Relaxed point defects in Ag2HgGeSe3S (Cm)

Each is one defect in a periodic cell, named by the atoms that it adds and removes. Nearby atoms may have rearranged, and its site needn't be the most stable one. Unless it was free, the lattice is the bulk crystal's, which may come from another functional.

Ti in place of one Ag atom (Ag11Ge6Hg6S6Se18Ti, charge +1, atomic moments summing to 1.6 μB), relaxed in r2SCAN+rVV10:
48
Lattice="4.0566 -8.2176 -5.9026 4.1651 -8.2176 5.9157 -8.2217 -8.2176 -0.0131" pbc="T T T"
S -0.145 -12.422 -4.306
S 3.984 -8.048 -4.329
Hg 2.309 -12.323 -3.112
Ge 2.094 -8.169 -3.061
Hg -6.087 -12.377 -3.013
Ge -1.973 -12.357 -3.035
Hg -1.828 -8.209 -3.041
Hg -1.624 -16.402 -2.892
Se 1.911 -10.094 -1.686
Se -2.262 -18.655 -1.633
Se 1.997 -14.509 -1.596
Se -2.196 -14.215 -1.557
Se 6.2 -14.24 -1.563
Se -2.105 -10.458 -1.62
Se -6.24 -10.119 -1.608
Se -2.236 -6.027 -1.58
Se 1.972 -18.235 -1.51
Se 1.917 -6.363 -1.536
Ag -0.257 -18.274 -0.071
Ag -4.197 -10.458 -0.053
Ti -0.003 -22.652 -0.016
Ag 3.98 -18.754 0.045
Ag -0.129 -14.636 -0.03
Ag 4.048 -14.237 -0.048
Ag 3.812 -10.557 -0.017
Ag -0.249 -6.317 0.018
Ag -4.414 -6.027 -0.035
Ag -0.068 -1.741 0.04
Ag -4.307 -14.22 0.069
Ag -0.129 -10.097 0.066
Se 0.271 -20.533 1.316
Se -3.782 -16.515 1.253
Se 4.447 -16.464 1.308
Se 0.325 -12.377 1.339
Se -3.697 -8.234 1.316
Se 0.409 -4.079 1.286
S -0.077 -16.476 1.616
S 3.98 -12.385 1.611
S -4.155 -12.298 1.59
S -0.042 -8.187 1.627
Ge -1.962 -16.501 2.802
Ge -6 -12.306 2.843
Hg -1.808 -12.105 2.814
Ge 2.155 -12.368 2.897
Hg 2.338 -8.358 2.856
Ge -1.882 -8.18 2.882
Se -2.173 -14.537 4.234
Se 2.051 -10.513 4.38

Ti in place of one Ag atom (Ag11Ge6Hg6S6Se18Ti, charge -1), loosely relaxed in r2SCAN+rVV10:
48
Lattice="4.0566 -8.2176 -5.9026 4.1651 -8.2176 5.9157 -8.2217 -8.2176 -0.0131" pbc="T T T"
S -3.334 -16.173 -4.776
S -0.215 -12.509 -4.255
Ge 2.396 -8.44 -3.128
Hg 2.283 -12.11 -3.028
Ge -2.004 -12.37 -2.947
Hg -1.537 -16.43 -2.76
Hg 2.055 -4.329 -2.748
Se -2.263 -18.668 -1.652
Se -6.098 -10.135 -1.656
Se 2.078 -18.253 -1.552
Se -2.213 -10.445 -1.598
Se -2.267 -6.051 -1.559
Se 2.198 -14.41 -1.528
Se -2.218 -14.19 -1.453
Se 1.667 -10.132 -1.452
Se 1.885 -6.562 -1.518
Se 6.549 -14.658 -1.015
Ag -0.179 -18.454 -0.17
Ag 3.808 -10.663 -0.152
Ag -4.588 -5.84 -0.223
Ag -0.069 -1.641 -0.195
Ti 0.448 -22.627 -0.054
Ag -0.014 -14.631 -0.135
Ag -4.436 -14.271 0.129
Ag 4.18 -14.225 0.133
Ag -0.219 -6.188 0.063
Ag 3.992 -18.726 0.22
Ag -4.195 -10.133 0.179
Ag -0.375 -10.061 0.238
Se 0.148 -3.859 1.162
Se -3.835 -16.588 1.251
Se 0.302 -12.403 1.349
Se 0.257 -20.586 1.418
Se 4.439 -16.491 1.449
Se -3.589 -7.956 1.432
S -0.085 -16.54 1.464
S -4.36 -12.23 1.485
S 3.989 -12.303 1.702
S 0.027 -8.089 1.678
Hg -2.059 -11.868 2.416
Ge -1.933 -16.585 2.687
Hg 2.279 -16.434 2.811
Ge 2.108 -12.374 2.923
Hg 2.366 -8.312 2.932
Ge 1.964 -4.331 2.905
Ge -1.787 -8.095 2.985
Se -2.129 -14.441 3.852
Se 1.93 -10.504 4.377

Ti in place of one Ag atom (Ag11Ge6Hg6S6Se18Ti, charge -3), loosely relaxed in r2SCAN+rVV10:
48
Lattice="4.0566 -8.2176 -5.9026 4.1651 -8.2176 5.9157 -8.2217 -8.2176 -0.0131" pbc="T T T"
S -3.24 -15.75 -4.657
S -0.478 -12.379 -4.199
Hg 1.955 -12.266 -3.43
Hg -5.698 -12.756 -3.188
Ge 2.381 -8.541 -3.208
Ge 5.999 -12.394 -2.812
Ge -2.399 -12.194 -2.756
Hg -1.394 -15.944 -2.626
Hg -1.664 -8.321 -2.535
Se -2.463 -18.317 -1.906
Se -6.302 -10.316 -1.705
Se 2.097 -18.212 -1.628
Se 2.135 -14.386 -1.603
Se 1.832 -10.295 -1.552
Se 2.088 -6.542 -1.608
Se -2.433 -6.054 -1.343
Se 6.339 -15.232 -1.086
Se -1.925 -13.96 -1.074
Se -1.984 -10.429 -1.064
Ag -0.32 -17.924 -0.516
Ti 0.206 -22.672 -0.34
Ag -0.086 -6.122 -0.172
Ag 3.92 -10.987 -0.135
Ag -4.941 -5.733 -0.143
Ag 4.138 -14.24 0.037
Ag -4.396 -10.076 0.034
Ag 3.998 -18.659 0.181
Ag 0.258 -14.892 0.165
Ag -4.29 -14.263 0.171
Ag -0.002 -1.396 0.228
Se -0.315 -20.498 0.483
Ag 0.208 -9.969 0.457
Se -3.724 -16.712 1.102
Se 0.186 -3.862 1.237
Se 0.31 -12.429 1.439
Se -3.601 -7.958 1.414
S -4.481 -12.179 1.485
Se 4.3 -16.46 1.572
S 0.057 -16.779 1.714
S 0.126 -7.878 1.699
S 3.975 -12.494 1.832
Hg -2.138 -11.872 2.339
Ge -1.924 -16.747 2.7
Hg 2.51 -8.739 2.725
Ge -1.748 -8.06 2.894
Ge 2.086 -12.499 3.04
Se -2.214 -14.522 3.71
Se 2.075 -10.622 4.481

Ti in place of one Ag atom (Ag11Ge6Hg6S6Se18Ti, charge -2, atomic moments summing to 0.8 μB), relaxed in r2SCAN+rVV10:
48
Lattice="4.0566 -8.2176 -5.9026 4.1651 -8.2176 5.9157 -8.2217 -8.2176 -0.0131" pbc="T T T"
S -3.048 -16.161 -4.751
S -0.202 -12.448 -4.254
Ge 2.309 -8.485 -3.25
Hg 2.274 -12.194 -3.05
Ge -1.995 -12.357 -2.939
Hg -2.002 -8.303 -2.927
Hg -6.036 -12.551 -2.746
Hg -1.534 -16.465 -2.517
Se -2.262 -18.806 -1.651
Se -6.257 -10.11 -1.689
Se 2.089 -18.316 -1.638
Se 1.93 -6.613 -1.569
Se 2.238 -14.454 -1.529
Se -2.349 -10.502 -1.469
Se 1.711 -10.16 -1.499
Se -2.271 -6.029 -1.492
Se -2.13 -14.146 -1.365
Se 6.547 -14.557 -0.897
Ag -4.618 -5.742 -0.276
Ag -0.125 -18.635 -0.223
Ti 0.582 -22.68 -0.11
Ag 0.094 -14.73 -0.075
Ag 3.797 -10.79 -0.122
Ag -0.215 -1.421 -0.057
Ag -4.413 -14.298 0.14
Ag -0.132 -6.202 0.059
Ag 4.002 -18.675 0.185
Ag 4.184 -14.166 0.157
Ag -0.361 -10.083 0.176
Ag -4.51 -9.867 0.227
Se 0.103 -3.798 1.09
Se -3.863 -16.627 1.202
Se 0.363 -12.434 1.324
S -4.409 -12.146 1.327
Se 0.284 -20.71 1.406
S -0.089 -16.68 1.436
Se 4.261 -16.461 1.503
Se -3.629 -7.861 1.544
S 0.079 -8.128 1.657
S 4.002 -12.32 1.799
Hg -2.07 -11.821 2.202
Ge -1.956 -16.583 2.635
Ge 1.946 -4.395 2.765
Ge -1.739 -8.122 2.942
Ge 2.101 -12.358 2.977
Hg 2.453 -8.084 3.042
Se -2.093 -14.408 3.718
Se 1.918 -10.433 4.342

Ti in place of one Ag atom (Ag11Ge6Hg6S6Se18Ti, atomic moments summing to 0.8 μB), relaxed in r2SCAN+rVV10:
48
Lattice="4.0566 -8.2176 -5.9026 4.1651 -8.2176 5.9157 -8.2217 -8.2176 -0.0131" pbc="T T T"
S -0.175 -12.441 -4.33
S -4.154 -16.343 -4.177
Hg 2.311 -12.208 -3.248
Hg -6.11 -12.358 -3.002
Ge -1.97 -12.37 -3.024
Ge 2.073 -8.159 -3.013
Hg -1.547 -16.49 -2.745
Se 2.055 -14.403 -1.661
Se -2.223 -18.714 -1.629
Se -2.109 -10.469 -1.627
Se -6.197 -10.077 -1.621
Se 1.877 -10.084 -1.645
Se -2.267 -6.053 -1.626
Se 2.063 -18.193 -1.548
Se -2.157 -14.21 -1.545
Se 1.911 -6.333 -1.509
Se 6.42 -14.604 -1.169
Ag -0.168 -18.383 -0.148
Ag -0.049 -14.627 -0.059
Ag 3.861 -10.58 -0.086
Ag -4.45 -6.046 -0.076
Ag -0.076 -1.5 -0.107
Ag 4.049 -18.763 0.033
Ag 4.034 -14.256 -0.042
Ag -4.186 -10.43 -0.022
Ag -0.284 -6.161 0.031
Ti 0.186 -22.853 0.115
Ag -4.286 -14.203 0.074
Ag -0.161 -10.066 0.103
Se 0.278 -3.855 1.084
Se -3.774 -16.523 1.229
Se 0.279 -20.634 1.328
Se 4.448 -16.485 1.339
Se 0.349 -12.368 1.307
Se -3.694 -8.193 1.348
S -0.072 -16.524 1.526
S 3.996 -12.38 1.59
S -4.209 -12.277 1.583
S -0.018 -8.095 1.585
Hg -1.906 -12.042 2.642
Ge -1.936 -16.482 2.756
Hg 2.288 -16.455 2.828
Hg 2.369 -8.323 2.839
Ge 2.157 -12.384 2.875
Ge -1.842 -8.113 2.867
Ge 2.058 -4.315 2.862
Se -2.192 -14.489 4.165
Se 2.046 -10.506 4.307

Ti in place of one Ag atom (Ag11Ge6Hg6S6Se18Ti, charge +2, atomic moments summing to 0.8 μB), relaxed in r2SCAN+rVV10:
48
Lattice="4.0566 -8.2176 -5.9026 4.1651 -8.2176 5.9157 -8.2217 -8.2176 -0.0131" pbc="T T T"
S -4.26 -16.199 -4.35
S -0.118 -12.444 -4.331
Ge -1.926 -12.397 -3.056
Hg 2.327 -12.31 -3.098
Ge 2.043 -8.142 -3.072
Hg -6.163 -12.359 -2.993
Hg -1.859 -8.222 -3.038
Hg -1.544 -16.428 -2.878
Se -2.096 -10.501 -1.654
Se 1.94 -10.072 -1.695
Se -2.225 -18.647 -1.61
Se 2.037 -14.498 -1.606
Se -2.177 -14.235 -1.576
Se 6.265 -14.238 -1.594
Se -6.215 -10.103 -1.608
Se -2.225 -6.045 -1.579
Se 1.984 -18.215 -1.499
Se 1.91 -6.345 -1.538
Ag 4.095 -14.265 -0.056
Ag -4.168 -10.471 -0.065
Ag -4.419 -6.062 -0.05
Ti -0.002 -22.679 -0.047
Ag 4.006 -18.784 0.014
Ag -0.225 -18.349 -0.012
Ag -0.104 -14.634 -0.045
Ag -4.296 -14.186 0.029
Ag 3.833 -10.51 -0.013
Ag -0.105 -10.113 0.024
Ag -0.238 -6.257 0.048
Ag -0.02 -1.649 0.033
Se 0.266 -20.614 1.339
Se -3.801 -16.47 1.261
Se 4.411 -16.487 1.295
Se 0.335 -12.385 1.328
Se -3.653 -8.251 1.302
Se 0.424 -4.017 1.287
S -0.106 -16.476 1.604
S 3.974 -12.379 1.568
S -4.137 -12.299 1.592
S -0.025 -8.191 1.587
Ge -1.982 -16.505 2.792
Ge -5.98 -12.269 2.833
Hg -1.781 -12.031 2.788
Hg 2.297 -8.463 2.795
Ge 2.166 -12.389 2.889
Ge -1.847 -8.172 2.878
Se -2.195 -14.522 4.211
Se 2.091 -10.54 4.392

Mn in place of one Ag atom (Ag11Ge6Hg6MnS6Se18, charge +4, atomic moments summing to 3.8 μB), loosely relaxed in r2SCAN+rVV10:
48
Lattice="4.0566 -8.2176 -5.9026 4.1651 -8.2176 5.9157 -8.2217 -8.2176 -0.0131" pbc="T T T"
S -0.099 -12.37 -4.312
S 3.987 -8.097 -4.348
Ge -1.97 -12.374 -3.106
Ge 2.099 -8.179 -3.107
Hg -1.68 -16.424 -2.965
Hg -5.982 -12.333 -3.011
Hg 2.346 -12.316 -2.998
Hg -1.808 -8.217 -2.991
Se -2.204 -18.641 -1.613
Se 1.937 -14.554 -1.618
Se -2.162 -14.216 -1.595
Se -2.149 -10.497 -1.641
Se -6.258 -10.102 -1.604
Se 1.949 -10.061 -1.641
Se 1.929 -6.346 -1.592
Se -2.166 -5.986 -1.6
Se 1.928 -18.259 -1.548
Se 6.108 -14.2 -1.545
Mn -0.101 -22.741 -0.035
Ag 3.927 -18.736 0.009
Ag -0.237 -18.275 0.02
Ag -0.17 -14.602 0.004
Ag -4.293 -14.176 -0.005
Ag 3.919 -14.204 -0.004
Ag -4.254 -10.528 -0.031
Ag 3.876 -10.471 0.014
Ag -0.167 -10.091 -0.003
Ag -0.199 -6.376 0.015
Ag -4.297 -6.01 -0.002
Ag -0.111 -1.825 0.053
Se 0.298 -20.559 1.276
Se -3.828 -16.437 1.285
Se 4.412 -16.45 1.267
Se 0.305 -12.341 1.317
Se -3.734 -8.262 1.265
Se 0.376 -4.129 1.309
S -0.078 -16.427 1.642
S -4.138 -12.338 1.618
S 4.037 -12.339 1.585
S -0.017 -8.234 1.611
Ge -1.966 -16.46 2.818
Ge -6.003 -12.3 2.84
Ge 2.185 -12.331 2.841
Ge -1.89 -8.212 2.826
Hg -1.745 -12.234 2.934
Hg 2.344 -8.284 2.951
Se -2.12 -14.565 4.303
Se 2.036 -10.498 4.371

Mn in place of one Ag atom (Ag11Ge6Hg6MnS6Se18, charge +2, atomic moments summing to 3.8 μB), loosely relaxed in r2SCAN+rVV10:
48
Lattice="4.0566 -8.2176 -5.9026 4.1651 -8.2176 5.9157 -8.2217 -8.2176 -0.0131" pbc="T T T"
S -0.11 -12.382 -4.311
S 3.981 -8.082 -4.34
Ge -1.958 -12.38 -3.077
Ge 2.096 -8.171 -3.083
Hg -1.661 -16.415 -2.967
Hg -5.989 -12.313 -3.026
Hg 2.333 -12.296 -3.023
Hg -1.816 -8.214 -3.017
Se -2.152 -10.487 -1.653
Se -2.212 -18.636 -1.626
Se 1.949 -14.531 -1.618
Se -2.183 -14.229 -1.596
Se 6.126 -14.208 -1.554
Se -6.259 -10.097 -1.599
Se 1.939 -10.06 -1.643
Se 1.921 -6.324 -1.601
Se -2.19 -6.005 -1.598
Se 1.916 -18.252 -1.543
Mn -0.095 -22.735 -0.028
Ag 3.935 -18.752 -0.007
Ag -0.253 -18.292 0.027
Ag -0.168 -14.601 -0.006
Ag -4.31 -14.206 0.02
Ag 3.953 -14.23 -0.004
Ag -4.241 -10.511 -0.028
Ag 3.877 -10.494 0.005
Ag -0.167 -10.094 0.012
Ag -0.2 -6.365 0.012
Ag -4.332 -6.016 -0.015
Ag -0.099 -1.811 0.074
Se 0.316 -20.567 1.281
Se -3.806 -16.46 1.289
Se 4.436 -16.469 1.277
Se 0.331 -12.349 1.324
Se -3.707 -8.254 1.276
Se 0.392 -4.125 1.311
S -0.094 -16.431 1.636
S 4.025 -12.352 1.591
S -4.15 -12.335 1.61
S -0.028 -8.223 1.616
Ge -1.967 -16.462 2.833
Ge -5.998 -12.295 2.849
Ge 2.188 -12.348 2.865
Hg -1.747 -12.193 2.895
Hg 2.338 -8.303 2.924
Ge -1.884 -8.198 2.852
Se -2.147 -14.546 4.28
Se 2.045 -10.505 4.371

Mn in place of one Ag atom (Ag11Ge6Hg6MnS6Se18, atomic moments summing to 3.9 μB), loosely relaxed in r2SCAN+rVV10:
48
Lattice="4.0566 -8.2176 -5.9026 4.1651 -8.2176 5.9157 -8.2217 -8.2176 -0.0131" pbc="T T T"
S -0.132 -12.373 -4.316
S 4.013 -8.118 -4.323
Ge -1.965 -12.381 -3.057
Hg 2.29 -12.299 -3.097
Hg -1.828 -8.223 -3.059
Ge 2.119 -8.182 -3.05
Hg -1.703 -16.424 -3.007
Se -2.238 -18.61 -1.612
Se 1.932 -14.525 -1.625
Se -2.172 -14.247 -1.59
Se -2.12 -10.485 -1.634
Se -6.276 -10.142 -1.587
Se 1.916 -10.076 -1.631
Se 1.924 -6.315 -1.588
Se -2.201 -6.008 -1.604
Se 1.956 -18.258 -1.548
Se 6.18 -14.252 -1.487
Ag -0.232 -18.262 -0.055
Ag 3.952 -14.216 -0.06
Ag -4.235 -10.551 -0.077
Mn -0.079 -22.744 0.04
Ag 3.96 -18.703 0.027
Ag -0.163 -14.621 0.01
Ag -4.303 -14.168 0.004
Ag 3.859 -10.467 0.008
Ag -0.213 -6.316 0.012
Ag -4.325 -6.033 0
Ag -0.154 -1.813 0.024
Ag -0.161 -10.091 0.054
Se 0.305 -20.546 1.284
Se -3.773 -16.441 1.294
Se 4.48 -16.432 1.304
Se 0.363 -12.361 1.327
Se -3.706 -8.282 1.283
Se 0.387 -4.095 1.307
S -0.084 -16.462 1.643
S 4.014 -12.353 1.582
S -4.125 -12.318 1.629
S -0.054 -8.188 1.62
Hg -1.844 -20.552 2.843
Ge -1.956 -16.477 2.866
Ge 2.193 -12.356 2.871
Ge -5.992 -12.31 2.877
Hg -1.767 -12.244 2.87
Hg 2.345 -8.275 2.882
Ge -1.903 -8.196 2.861
Se -2.16 -14.547 4.327
Se 2.015 -10.488 4.333

Mn in place of one Ag atom (Ag11Ge6Hg6MnS6Se18, charge +1, atomic moments summing to 4.5 μB), loosely relaxed in r2SCAN+rVV10:
48
Lattice="4.0566 -8.2176 -5.9026 4.1651 -8.2176 5.9157 -8.2217 -8.2176 -0.0131" pbc="T T T"
S -0.114 -12.381 -4.31
S 3.983 -8.085 -4.332
Ge -1.951 -12.379 -3.067
Ge 2.1 -8.174 -3.071
Hg -1.672 -16.416 -2.986
Hg -6.002 -12.316 -3.047
Hg 2.319 -12.3 -3.038
Hg -1.811 -8.209 -3.032
Se -2.151 -10.482 -1.655
Se -2.219 -18.635 -1.624
Se 1.943 -14.531 -1.619
Se -2.181 -14.229 -1.597
Se 6.128 -14.205 -1.551
Se -6.262 -10.104 -1.598
Se 1.931 -10.064 -1.642
Se 1.926 -6.322 -1.6
Se -2.191 -6.004 -1.597
Se 1.922 -18.253 -1.541
Mn -0.093 -22.732 -0.023
Ag 3.94 -18.749 -0.012
Ag -0.253 -18.285 0.007
Ag -0.169 -14.607 -0.005
Ag -4.309 -14.197 0.012
Ag 3.947 -14.231 -0.017
Ag -4.24 -10.52 -0.04
Ag 3.867 -10.482 0.002
Ag -0.175 -10.1 0.015
Ag -0.199 -6.36 0.005
Ag -4.328 -6.022 -0.015
Ag -0.112 -1.81 0.065
Se 0.327 -20.563 1.292
Se -3.788 -16.454 1.3
Se 4.457 -16.468 1.287
Se 0.337 -12.355 1.338
Se -3.694 -8.263 1.284
Se 0.4 -4.122 1.321
S -0.093 -16.439 1.644
S -4.15 -12.332 1.621
S 4.017 -12.349 1.59
S -0.035 -8.219 1.619
Ge -1.963 -16.468 2.843
Ge -5.995 -12.293 2.856
Ge 2.191 -12.348 2.87
Hg -1.756 -12.204 2.894
Hg 2.336 -8.297 2.902
Ge -1.886 -8.199 2.858
Se -2.145 -14.553 4.289
Se 2.041 -10.497 4.365

Mn in place of one Ag atom (Ag11Ge6Hg6MnS6Se18, charge +3, atomic moments summing to 4.5 μB), loosely relaxed in r2SCAN+rVV10:
48
Lattice="4.0566 -8.2176 -5.9026 4.1651 -8.2176 5.9157 -8.2217 -8.2176 -0.0131" pbc="T T T"
S 3.985 -8.11 -4.364
S -0.105 -12.381 -4.322
Ge -1.968 -12.382 -3.102
Ge 2.106 -8.181 -3.104
Hg -1.671 -16.433 -2.984
Hg -5.969 -12.326 -3.011
Hg 2.355 -12.318 -3.014
Hg -1.798 -8.215 -3.002
Se -2.138 -10.496 -1.659
Se 1.937 -10.073 -1.662
Se -2.212 -18.642 -1.632
Se 1.925 -18.267 -1.564
Se 1.939 -14.55 -1.628
Se -2.167 -14.236 -1.61
Se 6.111 -14.215 -1.559
Se -6.26 -10.111 -1.598
Se 1.931 -6.342 -1.607
Se -2.187 -6.002 -1.607
Mn -0.098 -22.745 -0.038
Ag 3.922 -18.74 0.014
Ag -0.238 -18.288 0.012
Ag -0.171 -14.616 0
Ag -4.283 -14.211 0.005
Ag 3.93 -14.204 -0.006
Ag -4.227 -10.53 -0.036
Ag 3.87 -10.495 0.002
Ag -0.16 -10.101 0.012
Ag -0.2 -6.386 0.001
Ag -4.325 -6.024 -0.004
Ag -0.13 -1.845 0.049
Se 0.307 -20.566 1.265
Se -3.808 -16.467 1.273
Se 4.424 -16.454 1.258
Se 0.318 -12.356 1.304
Se -3.719 -8.265 1.253
Se 0.386 -4.144 1.295
S -0.083 -16.441 1.635
S -4.148 -12.349 1.6
S 4.036 -12.348 1.588
S -0.017 -8.233 1.606
Ge -1.961 -16.479 2.824
Ge -5.999 -12.305 2.839
Ge 2.185 -12.345 2.846
Ge -1.884 -8.21 2.828
Hg -1.744 -12.226 2.903
Hg 2.361 -8.294 2.932
Se -2.136 -14.562 4.278
Se 2.019 -10.502 4.349

Ni in place of one Ag atom (Ag11Ge6Hg6NiS6Se18, charge +1, atomic moments summing to 1.8 μB), loosely relaxed in r2SCAN+rVV10:
48
Lattice="4.0566 -8.2176 -5.9026 4.1651 -8.2176 5.9157 -8.2217 -8.2176 -0.0131" pbc="T T T"
S -4.198 -16.247 -4.439
S -0.106 -12.36 -4.319
Hg -1.756 -16.432 -3.057
Ge -1.967 -12.415 -3.112
Ge 2.141 -8.126 -3.118
Hg 2.298 -12.298 -3.009
Hg -1.788 -8.209 -3.01
Se -2.187 -10.51 -1.696
Se 1.964 -10.017 -1.667
Se -2.185 -18.634 -1.612
Se 1.968 -14.54 -1.599
Se -2.159 -14.241 -1.605
Se -6.274 -10.146 -1.603
Se 1.944 -6.293 -1.626
Se -2.187 -5.993 -1.605
Se 1.899 -18.267 -1.549
Se 6.262 -14.156 -1.478
Ni -0.136 -22.767 -0.007
Ag 3.925 -18.733 -0.027
Ag -0.161 -14.597 0.022
Ag -4.291 -14.202 0.006
Ag 3.999 -14.215 -0.042
Ag -4.252 -10.499 -0.026
Ag 3.894 -10.487 -0.023
Ag -0.189 -10.099 -0.035
Ag -0.184 -6.373 -0.011
Ag -4.31 -5.998 -0.032
Ag -0.246 -18.288 0.081
Ag -0.122 -1.847 0.083
Se 0.315 -20.676 1.187
Se -3.815 -16.458 1.319
Se 4.457 -16.461 1.287
Se -3.702 -8.242 1.279
Se 0.385 -4.141 1.343
Se 0.3 -12.332 1.362
S -4.144 -12.331 1.612
S 4.018 -12.34 1.591
S -0.047 -8.231 1.612
S -0.129 -16.421 1.691
Hg -1.77 -20.523 2.828
Ge -2.015 -16.466 2.887
Ge -5.98 -12.285 2.854
Ge 2.19 -12.329 2.858
Ge -1.9 -8.209 2.859
Hg 2.32 -8.234 2.949
Hg -1.772 -12.304 2.974
Se -2.231 -14.587 4.43
Se 2.039 -10.482 4.357

Ni in place of one Ag atom (Ag11Ge6Hg6NiS6Se18, charge +3, atomic moments summing to 1.8 μB), loosely relaxed in r2SCAN+rVV10:
48
Lattice="4.0566 -8.2176 -5.9026 4.1651 -8.2176 5.9157 -8.2217 -8.2176 -0.0131" pbc="T T T"
S -4.212 -16.282 -4.464
S -0.098 -12.38 -4.319
Ge -1.997 -12.414 -3.155
Hg -5.937 -12.315 -3.069
Ge 2.135 -8.135 -3.139
Hg -1.751 -16.442 -3.042
Hg 2.337 -12.292 -2.983
Hg -1.815 -8.207 -2.99
Se -2.143 -10.526 -1.697
Se 1.95 -10.019 -1.673
Se -2.199 -18.622 -1.6
Se 1.96 -14.544 -1.603
Se -2.168 -14.242 -1.626
Se -6.258 -10.143 -1.593
Se 1.957 -6.31 -1.625
Se -2.174 -5.985 -1.604
Se 1.915 -18.251 -1.543
Se 6.282 -14.148 -1.441
Ni -0.087 -22.771 0.007
Ag 3.918 -18.737 0.016
Ag -0.177 -14.607 -0.004
Ag -4.262 -14.186 0.021
Ag 3.991 -14.2 -0.036
Ag -4.207 -10.533 -0.042
Ag 3.869 -10.472 0
Ag -0.167 -10.103 0.005
Ag -0.175 -6.379 -0.007
Ag -4.308 -6.018 -0.016
Ag -0.225 -18.258 0.063
Ag -0.123 -1.884 0.065
Se 0.283 -20.643 1.148
Se -3.846 -16.443 1.308
Se 4.411 -16.447 1.269
Se 0.273 -12.351 1.339
Se -3.727 -8.262 1.252
Se 0.382 -4.161 1.342
S -4.144 -12.326 1.626
S 4.022 -12.336 1.578
S -0.025 -8.226 1.617
S -0.134 -16.399 1.688
Ge 2.176 -12.323 2.842
Ge -1.902 -8.201 2.834
Ge -2.022 -16.464 2.882
Ge -5.99 -12.284 2.873
Hg -1.765 -12.271 2.982
Hg 2.333 -8.23 2.997
Se -2.22 -14.564 4.409
Se 2.022 -10.491 4.355

Ni in place of one Ag atom (Ag11Ge6Hg6NiS6Se18, charge -1), loosely relaxed in r2SCAN+rVV10:
48
Lattice="4.0566 -8.2176 -5.9026 4.1651 -8.2176 5.9157 -8.2217 -8.2176 -0.0131" pbc="T T T"
S -4.255 -16.179 -4.584
S -0.12 -12.313 -4.327
Hg -1.947 -16.407 -3.18
Ge -2.014 -12.328 -3.135
Ge 2.195 -8.146 -3.135
Hg 2.268 -12.277 -3.026
Hg -1.797 -8.204 -3.027
Se -2.164 -18.619 -1.642
Se 1.903 -18.282 -1.588
Se 1.964 -14.537 -1.61
Se -2.148 -14.194 -1.648
Se -2.158 -10.458 -1.639
Se -6.278 -10.116 -1.615
Se 1.991 -10.021 -1.633
Se 1.936 -6.294 -1.648
Se -2.193 -5.964 -1.619
Se 6.317 -14.187 -1.336
Ag 4.006 -14.178 -0.061
Ni -0.063 -22.71 -0.006
Ag 3.936 -18.677 -0.047
Ag -0.163 -14.579 -0.007
Ag -4.281 -14.169 -0.042
Ag -4.27 -10.525 -0.028
Ag 3.96 -10.439 0.014
Ag -0.144 -10.061 -0.021
Ag -0.193 -6.35 -0.017
Ag -4.328 -5.986 -0.016
Ag -0.221 -18.309 0.072
Ag -0.14 -1.87 0.08
Se 0.319 -20.703 1.152
Se -3.783 -16.413 1.346
Se 4.463 -16.429 1.299
Se 0.326 -12.313 1.329
Se -3.752 -8.238 1.275
Se 0.38 -4.139 1.361
S -0.077 -16.413 1.649
S -4.153 -12.339 1.642
S 4.034 -12.332 1.597
S -0.058 -8.203 1.627
Hg -1.702 -20.506 2.812
Ge 2.191 -12.302 2.843
Ge -1.936 -8.206 2.842
Ge -1.946 -16.401 2.902
Ge -5.991 -12.365 2.921
Hg -1.751 -12.388 2.985
Hg 2.333 -8.119 2.979
Se 2.043 -10.442 4.319
Se -2.271 -14.565 4.454

Ni in place of one Ag atom (Ag11Ge6Hg6NiS6Se18, atomic moments summing to 0.9 μB), loosely relaxed in r2SCAN+rVV10:
48
Lattice="4.0566 -8.2176 -5.9026 4.1651 -8.2176 5.9157 -8.2217 -8.2176 -0.0131" pbc="T T T"
S -4.216 -16.192 -4.469
S -0.132 -12.359 -4.327
Hg -1.809 -16.428 -3.1
Ge -2.002 -12.418 -3.124
Ge 2.161 -8.144 -3.11
Hg 2.276 -12.301 -3.019
Hg -1.782 -8.209 -3.034
Se -2.187 -10.506 -1.705
Se 1.948 -10.036 -1.652
Se -2.196 -18.631 -1.634
Se 1.9 -18.287 -1.565
Se 1.952 -14.546 -1.611
Se -2.158 -14.242 -1.607
Se -6.268 -10.127 -1.606
Se 1.937 -6.304 -1.624
Se -2.178 -5.99 -1.614
Se 6.253 -14.144 -1.377
Ni -0.071 -22.771 0.002
Ag 3.933 -18.724 -0.036
Ag -0.155 -14.59 0.025
Ag -4.294 -14.2 0.007
Ag 3.971 -14.202 -0.032
Ag -4.248 -10.517 -0.024
Ag 3.895 -10.473 -0.019
Ag -0.195 -10.089 -0.032
Ag -0.185 -6.372 0.003
Ag -4.317 -5.999 -0.041
Ag -0.249 -18.343 0.064
Ag -0.115 -1.823 0.099
Se 0.281 -20.717 1.189
Se -3.797 -16.456 1.339
Se 4.474 -16.453 1.284
Se 0.316 -12.321 1.35
Se -3.71 -8.245 1.279
Se 0.373 -4.129 1.347
S -0.091 -16.454 1.642
S -4.155 -12.336 1.634
S 4.017 -12.333 1.593
S -0.04 -8.233 1.626
Hg -1.773 -20.515 2.835
Ge -1.957 -16.447 2.877
Ge -5.996 -12.335 2.887
Ge 2.189 -12.317 2.859
Ge -1.905 -8.221 2.858
Hg -1.752 -12.356 2.987
Hg 2.338 -8.154 2.997
Se -2.215 -14.591 4.393
Se 2.052 -10.463 4.35
